Relaxed structures from a DFT study of one Ca atom on free-standing graphene with a divacancy rebuilt as three pentagons and three heptagons

They can include metastable forms and reference structures, such as a clean host or a free molecule. Learned potentials proposed many of the starting structures, and made any amorphous part.

A slab (C70Ca), relaxed in r2SCAN+rVV10:
71
Lattice="14.7285 0 0 -7.3642 12.7552 0 0 0 14" pbc="T T F"
C -4.933 11.562 6.049
C -0.018 0.03 6.061
C 1.491 0.018 6.092
C 3.755 0.706 6.109
C 6.212 0.712 6.122
C 8.702 0.711 6.128
C 11.245 0.72 6.125
C 2.438 1.219 6.117
C 13.98 1.293 6.113
C 4.971 1.413 6.122
C 7.445 1.415 6.128
C 9.949 1.417 6.128
C 12.464 1.5 6.121
C -0.169 2.711 6.119
C 2.367 2.662 6.125
C 4.908 2.81 6.129
C 7.388 2.835 6.131
C 9.846 2.846 6.13
C 12.249 2.897 6.126
C 1.116 3.376 6.121
C 3.617 3.433 6.127
C 6.141 3.53 6.13
C -1.272 3.595 6.124
C 8.606 3.554 6.131
C 11.029 3.596 6.13
C 1.16 4.846 6.123
C 3.627 4.866 6.126
C 6.123 4.943 6.127
C -1.266 5.001 6.126
C 8.582 4.981 6.129
C 11.011 5.024 6.129
C 2.396 5.573 6.124
C 4.863 5.604 6.124
C -2.494 5.73 6.126
C -0.026 5.651 6.124
C 7.348 5.676 6.124
C 9.783 5.738 6.127
C 2.414 7.013 6.123
C 4.866 7.024 6.117
C -0.019 7.078 6.123
C 7.338 7.102 6.113
C -2.498 7.151 6.122
C 9.762 7.178 6.12
C 3.64 7.73 6.12
C -1.243 7.813 6.121
C 1.213 7.773 6.124
C 6.093 7.752 6.106
C -3.736 7.889 6.117
C 8.524 7.9 6.112
C -1.227 9.229 6.117
C 1.236 9.201 6.124
C 3.653 9.155 6.12
C 6.078 9.157 6.092
C -3.742 9.322 6.109
C 8.483 9.374 6.077
C 0.02 9.924 6.12
C 2.474 9.908 6.125
C 4.874 9.855 6.108
C -2.457 9.951 6.108
C -4.998 10.094 6.076
C 7.18 10.051 6.05
C 0.077 11.344 6.121
C 2.58 11.338 6.126
C 5.088 11.251 6.117
C -2.398 11.354 6.104
C 6.6 11.472 6.092
C 1.335 12.046 6.125
C 3.873 12.035 6.126
C -3.608 12.07 6.092
C -1.154 12.052 6.116
Ca -6.461 11.193 7.951

A slab (C70Ca), relaxed in r2SCAN+rVV10:
71
Lattice="14.7285 0 0 -7.3642 12.7552 0 0 0 14" pbc="T T F"
C 0.001 0 5.856
C 1.478 0 6.047
C 13.987 1.281 6.04
C 6.623 11.473 6.044
C 3.743 0.699 6.097
C 6.206 0.708 6.104
C 8.696 0.709 6.093
C 11.235 0.719 6.074
C 2.431 1.218 6.071
C 4.961 1.408 6.103
C 7.439 1.412 6.1
C 9.945 1.416 6.089
C 12.46 1.497 6.073
C -0.162 2.715 6.073
C 2.369 2.664 6.076
C 4.905 2.807 6.098
C 7.385 2.833 6.101
C 9.845 2.845 6.1
C 12.251 2.893 6.104
C 1.121 3.385 6.077
C 3.617 3.434 6.091
C 6.139 3.527 6.102
C -1.267 3.592 6.104
C 8.604 3.553 6.103
C 11.028 3.593 6.111
C 1.164 4.85 6.093
C 3.629 4.869 6.099
C 6.124 4.943 6.106
C -1.262 5.001 6.112
C 8.582 4.979 6.105
C 11.012 5.022 6.113
C 2.401 5.578 6.099
C 4.866 5.606 6.107
C -2.492 5.729 6.114
C -0.023 5.652 6.103
C 7.349 5.675 6.106
C 9.785 5.737 6.107
C 2.421 7.018 6.107
C 4.873 7.026 6.115
C -2.498 7.149 6.107
C -0.016 7.081 6.104
C 7.341 7.103 6.105
C 9.766 7.178 6.1
C 3.647 7.734 6.114
C -1.24 7.813 6.105
C 1.217 7.776 6.105
C 6.102 7.754 6.114
C -3.736 7.886 6.099
C 8.528 7.905 6.095
C -1.226 9.229 6.102
C 1.239 9.202 6.102
C 3.663 9.162 6.112
C 6.097 9.163 6.107
C -3.747 9.322 6.092
C 8.486 9.371 6.079
C -2.46 9.949 6.099
C 0.02 9.923 6.101
C 2.48 9.91 6.1
C 4.886 9.862 6.106
C 7.201 10.041 6.076
C -4.996 10.091 6.078
C -2.404 11.348 6.104
C 0.074 11.344 6.1
C 2.581 11.339 6.089
C 5.095 11.258 6.073
C -4.935 11.539 6.074
C -1.158 12.048 6.105
C 1.332 12.047 6.093
C 3.87 12.036 6.074
C -3.622 12.057 6.098
Ca 14.679 0.008 8.144

A slab (C70Ca), relaxed in r2SCAN+rVV10:
71
Lattice="14.7285 0 0 -7.3642 12.7552 0 0 0 14" pbc="T T F"
C 6.093 9.158 5.93
C 4.883 9.857 5.928
C 7.2 10.06 5.948
C 5.11 11.267 5.946
C 0.022 0.04 6.039
C 4.871 7.021 6.035
C 3.643 7.73 6.034
C 6.1 7.744 6.013
C 3.654 9.156 6.011
C 8.498 9.378 6.042
C 2.476 9.911 6.049
C 6.621 11.471 5.973
C 3.87 12.05 6.039
C 1.489 0.011 6.069
C 3.749 0.703 6.082
C 6.21 0.712 6.085
C 8.703 0.714 6.081
C 11.247 0.726 6.068
C 2.432 1.214 6.08
C -0.737 1.296 6.071
C 4.965 1.41 6.084
C 7.443 1.417 6.085
C 9.95 1.421 6.082
C 12.479 1.501 6.072
C -0.167 2.714 6.084
C 2.365 2.66 6.08
C 4.907 2.809 6.082
C 7.388 2.835 6.087
C 9.847 2.85 6.09
C 12.255 2.899 6.087
C 1.119 3.38 6.082
C 3.616 3.432 6.079
C 6.14 3.528 6.083
C -1.268 3.599 6.09
C 8.608 3.555 6.09
C 11.033 3.597 6.092
C 1.163 4.849 6.082
C 3.626 4.865 6.073
C 6.125 4.943 6.074
C -1.263 5.006 6.092
C 8.586 4.982 6.089
C 11.014 5.025 6.094
C 2.398 5.574 6.073
C 4.866 5.601 6.064
C -2.49 5.735 6.094
C -0.024 5.655 6.087
C 7.351 5.675 6.076
C 9.787 5.74 6.091
C 2.416 7.016 6.063
C -0.017 7.082 6.085
C 7.343 7.101 6.053
C -2.497 7.156 6.091
C 9.767 7.182 6.084
C -1.241 7.818 6.089
C 1.217 7.777 6.073
C -3.736 7.896 6.087
C 8.532 7.91 6.061
C -1.227 9.234 6.088
C 1.237 9.205 6.072
C -3.746 9.329 6.083
C 0.019 9.928 6.083
C -2.458 9.954 6.087
C -4.997 10.105 6.068
C 0.075 11.347 6.083
C 2.582 11.345 6.056
C -2.404 11.355 6.084
C -4.942 11.559 6.069
C -3.619 12.064 6.08
C -1.157 12.053 6.085
C 1.334 12.051 6.077
Ca 6.02 10.435 8.072
